Relaxed structures: F-43m BeS(110) on Pnnm RuAs2(010)

5 cells of BeS(110) on 5 of RuAs2(010), with [1-11] along [10-2]; the film is strained by +1.6% and −4.5% in the plane and +0.4% along its normal. The learned potential PET-MAD placed the film on the substrate, for up to three pairs of terminations. DFT then relaxed up to 6 Å on each side of the interface, with the rest of the substrate held and the rest of the film rigid, and the same atoms of each slab alone.

The interface (80 As, 55 Be, 40 Ru and 55 S atoms), relaxed in r2SCAN+rVV10:
230
Lattice="-5.9833 5.4274 0 -8.975 -5.4274 0 0 0 56" pbc="T T F"
As -11.964 -0.903 6.662
As -8.973 -0.903 6.662
As -5.981 -0.903 6.662
As -2.989 -0.903 6.662
As -5.981 4.524 6.662
Ru -10.47 -2.639 7.605
Ru -7.478 -2.639 7.605
Ru -4.487 -2.639 7.605
Ru -7.478 2.789 7.605
Ru -4.487 2.789 7.605
As -8.968 -4.468 8.318
As -11.96 0.959 8.318
As -8.968 0.959 8.318
As -5.976 0.959 8.318
As -2.985 0.959 8.318
As -10.464 -1.778 9.787
As -7.473 -1.778 9.787
As -4.481 -1.778 9.787
As -7.473 3.649 9.787
As -4.481 3.649 9.787
Ru -8.969 -5.418 10.6
Ru -11.96 0.01 10.6
Ru -8.969 0.01 10.6
Ru -5.977 0.01 10.6
Ru -2.985 0.01 10.6
As -10.465 -3.655 11.429
As -7.473 -3.655 11.429
As -10.465 1.773 11.429
As -7.473 1.773 11.429
As -4.481 1.773 11.429
As -11.967 -0.925 12.859
As -8.975 -0.925 12.859
As -5.983 -0.925 12.859
As -2.992 -0.925 12.859
As -5.983 4.502 12.859
Ru -10.471 -2.714 13.686
Ru -7.479 -2.714 13.686
Ru -4.487 -2.714 13.686
Ru -7.479 2.714 13.686
Ru -4.487 2.714 13.686
As -8.975 -4.502 14.513
As -11.967 0.925 14.513
As -8.975 0.925 14.513
As -5.983 0.925 14.513
As -2.992 0.925 14.513
As -10.471 -1.789 15.956
As -7.479 -1.789 15.956
As -4.487 -1.789 15.956
As -7.479 3.639 15.956
As -4.487 3.639 15.956
Ru -11.967 0 16.783
Ru -8.975 0 16.783
Ru -5.983 0 16.783
Ru -2.992 0 16.783
Ru 0 0 16.783
As -10.471 -3.639 17.61
As -7.479 -3.639 17.61
As -10.471 1.789 17.61
As -7.479 1.789 17.61
As -4.487 1.789 17.61
As -11.967 -0.925 19.052
As -8.975 -0.925 19.052
As -5.983 -0.925 19.052
As -2.992 -0.925 19.052
As -5.983 4.502 19.052
Ru -10.471 -2.714 19.879
Ru -7.479 -2.714 19.879
Ru -4.487 -2.714 19.879
Ru -7.479 2.714 19.879
Ru -4.487 2.714 19.879
As -8.975 -4.502 20.706
As -11.967 0.925 20.706
As -8.975 0.925 20.706
As -5.983 0.925 20.706
As -2.992 0.925 20.706
As -10.471 -1.789 22.148
As -7.479 -1.789 22.148
As -4.487 -1.789 22.148
As -7.479 3.639 22.148
As -4.487 3.639 22.148
Ru -11.967 0 22.975
Ru -8.975 0 22.975
Ru -5.983 0 22.975
Ru -2.992 0 22.975
Ru 0 0 22.975
As -10.471 -3.639 23.802
As -7.479 -3.639 23.802
As -10.471 1.789 23.802
As -7.479 1.789 23.802
As -4.487 1.789 23.802
As -5.965 -0.988 25.221
As -11.983 -0.92 25.239
As -5.996 4.482 25.22
As -8.966 -0.926 25.251
As -3.01 -0.948 25.257
Ru -7.486 2.718 26.046
Ru -4.493 2.728 26.033
Ru -10.48 -2.666 26.061
Ru -7.483 -2.737 26.076
Ru -10.459 2.658 26.113
As -5.95 0.909 26.809
As -9.028 -4.485 26.85
As -11.993 0.899 26.934
As -8.927 0.919 26.935
As -3.003 0.961 26.893
As -7.43 -1.669 28.267
As -7.52 3.725 28.269
As -4.585 3.66 28.278
As -4.444 -1.87 28.448
As -10.454 -1.575 28.354
Ru -5.85 0.023 28.95
Ru -0.142 0.118 29.037
Ru -12.272 0.023 29.112
Ru -8.659 0.126 29.137
Ru -2.999 0.129 29.075
As -7.598 -3.602 29.727
As -7.216 1.901 29.832
As -10.528 -3.44 29.912
As -4.555 1.855 29.945
As -10.486 1.487 30.028
S -12.476 -0.978 31.794
S -8.002 -0.028 31.941
Be -11.17 -2.579 32.039
Be -11.575 0.885 32.044
S -7.188 -3.206 32.091
Be -7.224 1.925 32.104
S -8.667 3.33 32.112
S -3.144 1.044 32.292
Be -6.622 -1.32 32.461
Be -1.855 -0.378 32.564
Be -4.75 4.073 33.589
S -9.978 -2.162 33.742
S -5.824 2.236 33.686
Be -8.478 -3.519 33.784
Be -9.07 -0.287 33.755
S -0.304 0.008 33.774
S -10.548 1.124 33.824
Be -9.681 3.006 33.842
S -5.232 -1.04 33.877
Be -4.344 0.844 33.883
S -12.667 -1.074 35.445
S -7.29 -3.239 35.501
Be -11.138 -2.434 35.492
Be -1.557 -0.262 35.524
S -7.893 0.044 35.492
Be -11.745 0.801 35.505
S -3.091 1.118 35.548
Be -6.946 1.937 35.472
S -8.476 3.303 35.531
Be -6.402 -1.349 35.565
Be -8.45 -3.517 37.228
S -9.976 -2.14 37.229
S -5.189 -1.054 37.229
Be -9.048 -0.26 37.228
S -0.402 0.031 37.229
Be -4.261 0.825 37.228
S -10.574 1.116 37.229
S -5.787 2.202 37.229
Be -9.646 2.996 37.228
Be -4.86 4.082 37.228
S -7.283 -3.225 38.955
Be -11.142 -2.431 38.955
Be -6.355 -1.346 38.955
S -12.668 -1.055 38.955
Be -1.569 -0.26 38.955
S -7.881 0.031 38.955
Be -11.74 0.825 38.955
S -3.095 1.116 38.955
Be -6.954 1.911 38.955
S -8.48 3.287 38.955
Be -8.45 -3.517 40.681
S -9.976 -2.14 40.682
S -5.189 -1.054 40.682
Be -9.048 -0.26 40.681
S -0.402 0.031 40.682
Be -4.261 0.825 40.681
S -10.574 1.116 40.682
S -5.787 2.202 40.682
Be -9.646 2.996 40.681
Be -4.86 4.082 40.681
S -7.283 -3.225 42.408
Be -11.142 -2.431 42.408
Be -6.355 -1.346 42.408
S -12.668 -1.055 42.408
Be -1.569 -0.26 42.408
S -7.881 0.031 42.408
Be -11.74 0.825 42.408
S -3.095 1.116 42.408
Be -6.954 1.911 42.408
S -8.48 3.287 42.408
Be -8.45 -3.517 44.134
S -9.976 -2.14 44.135
S -5.189 -1.054 44.135
Be -9.048 -0.26 44.134
S -0.402 0.031 44.135
Be -4.261 0.825 44.134
S -10.574 1.116 44.135
S -5.787 2.202 44.135
Be -9.646 2.996 44.134
Be -4.86 4.082 44.134
Be -11.148 -2.432 45.831
Be -6.362 -1.347 45.831
Be -1.575 -0.261 45.831
Be -11.747 0.824 45.831
Be -6.96 1.91 45.831
S -7.291 -3.227 45.864
S -12.676 -1.056 45.864
S -7.889 0.03 45.864
S -3.102 1.115 45.864
S -8.488 3.286 45.864
Be -8.45 -3.513 47.625
S -9.973 -2.138 47.56
S -5.186 -1.053 47.56
Be -9.049 -0.257 47.625
S -0.4 0.033 47.56
Be -4.262 0.829 47.625
S -10.571 1.118 47.56
S -5.785 2.204 47.56
Be -9.647 3 47.625
Be -4.86 4.085 47.625
Be -11.482 -2.505 48.876
Be -6.695 -1.42 48.876
Be -1.908 -0.334 48.876
Be -12.08 0.751 48.876
Be -7.293 1.837 48.876
S -7.352 -3.233 49.388
S -12.737 -1.062 49.388
S -7.951 0.024 49.388
S -3.164 1.109 49.388
S -8.549 3.28 49.388

The strained slab of F-43m BeS(110) alone (55 Be and 55 S atoms), relaxed in r2SCAN+rVV10:
110
Lattice="-5.9833 5.4274 0 -8.975 -5.4274 0 0 0 30.72" pbc="T T F"
S -7.536 -3.193 6.641
S -12.92 -1.022 6.641
S -8.134 0.064 6.641
S -3.347 1.149 6.641
S -8.732 3.32 6.641
Be -11.651 -2.463 7.13
Be -6.864 -1.377 7.13
Be -2.078 -0.292 7.13
Be -12.249 0.794 7.13
Be -7.463 1.879 7.13
Be -8.639 -3.475 8.4
Be -9.238 -0.218 8.399
Be -4.451 0.867 8.399
Be -9.836 3.038 8.399
Be -5.049 4.124 8.399
S -10.164 -2.1 8.471
S -5.378 -1.015 8.471
S -0.591 0.071 8.471
S -10.763 1.157 8.471
S -5.976 2.242 8.471
S -7.483 -3.191 10.177
Be -11.34 -2.395 10.203
Be -6.553 -1.31 10.203
S -12.868 -1.02 10.177
Be -1.766 -0.225 10.203
S -8.082 0.066 10.176
Be -11.938 0.861 10.203
S -3.295 1.151 10.177
Be -7.151 1.947 10.203
S -8.68 3.322 10.177
Be -8.641 -3.479 11.907
S -10.167 -2.102 11.907
S -5.38 -1.016 11.907
Be -9.239 -0.222 11.907
S -0.594 0.069 11.907
Be -4.453 0.863 11.907
S -10.765 1.155 11.907
S -5.979 2.24 11.907
Be -9.838 3.034 11.907
Be -5.051 4.12 11.907
S -7.475 -3.187 13.634
Be -11.334 -2.393 13.633
Be -6.547 -1.308 13.633
S -12.86 -1.016 13.634
Be -1.76 -0.222 13.633
S -8.073 0.069 13.634
Be -11.932 0.863 13.633
S -3.286 1.155 13.634
Be -7.145 1.949 13.633
S -8.671 3.326 13.634
Be -8.641 -3.479 15.36
S -10.167 -2.102 15.36
S -5.38 -1.016 15.36
Be -9.239 -0.222 15.36
S -0.594 0.069 15.36
Be -4.453 0.863 15.36
S -10.765 1.155 15.36
S -5.979 2.24 15.36
Be -9.838 3.034 15.36
Be -5.051 4.12 15.36
S -7.475 -3.187 17.086
Be -11.334 -2.393 17.086
Be -6.547 -1.308 17.086
S -12.86 -1.016 17.086
Be -1.76 -0.222 17.086
S -8.073 0.069 17.086
Be -11.932 0.863 17.086
S -3.286 1.155 17.086
Be -7.145 1.949 17.086
S -8.671 3.326 17.086
Be -8.641 -3.479 18.812
S -10.167 -2.102 18.813
S -5.38 -1.016 18.813
Be -9.239 -0.222 18.812
S -0.594 0.069 18.813
Be -4.453 0.863 18.812
S -10.765 1.155 18.813
S -5.979 2.24 18.813
Be -9.838 3.034 18.812
Be -5.051 4.12 18.812
S -7.482 -3.188 20.542
Be -11.34 -2.394 20.51
Be -6.553 -1.309 20.51
S -12.867 -1.017 20.542
Be -1.767 -0.223 20.51
S -8.081 0.068 20.542
Be -11.938 0.863 20.51
S -3.294 1.154 20.542
Be -7.152 1.948 20.51
S -8.679 3.325 20.542
S -10.165 -2.1 22.238
S -5.378 -1.015 22.238
S -0.591 0.071 22.238
S -10.763 1.156 22.238
S -5.976 2.242 22.238
Be -8.642 -3.475 22.303
Be -9.24 -0.218 22.303
Be -4.454 0.867 22.303
Be -9.838 3.038 22.303
Be -5.052 4.124 22.303
Be -11.673 -2.467 23.554
Be -6.887 -1.382 23.554
Be -2.1 -0.296 23.554
Be -12.272 0.79 23.554
Be -7.485 1.875 23.554
S -7.544 -3.195 24.067
S -12.929 -1.024 24.067
S -8.142 0.062 24.067
S -3.356 1.147 24.067
S -8.741 3.318 24.067
